Relaxed surfaces of GaSe2 (P-1)

Miller indices refer to the conventional cell with roughly a = 3.9 Å, b = 6.0 Å, c = 7.9 Å, alpha = 102.9°, beta = 95.7°, gamma = 101.3°. A slab's termination, or an adsorbate's site, needn't be the most stable one. Unless it was free, the lattice is the bulk crystal's, which may come from another functional.

A (010) slab (6 Ga and 12 Se atoms), relaxed in r2SCAN+rVV10:
18
Lattice="3.8513 0 0 0.9412 7.7728 0 0 0 27.078" pbc="T T F"
Se 3.052 5.082 6.936
Se 3.227 1.01 7.365
Ga 3.048 3.086 8.396
Ga 1.123 5.671 8.378
Se 0.188 0.009 9.374
Se 1.117 3.667 9.838
Se 2.509 6.163 12.107
Se 2.551 2.026 12.527
Ga 2.471 4.131 13.523
Ga 4.427 6.736 13.555
Se 3.406 1.068 14.551
Se 4.389 4.704 14.971
Se 1.93 7.2 17.24
Se 1.918 3.085 17.704
Ga 2.909 0.008 18.682
Ga 1.924 5.196 18.7
Se 2.73 2.084 19.713
Se 3.846 5.785 20.142
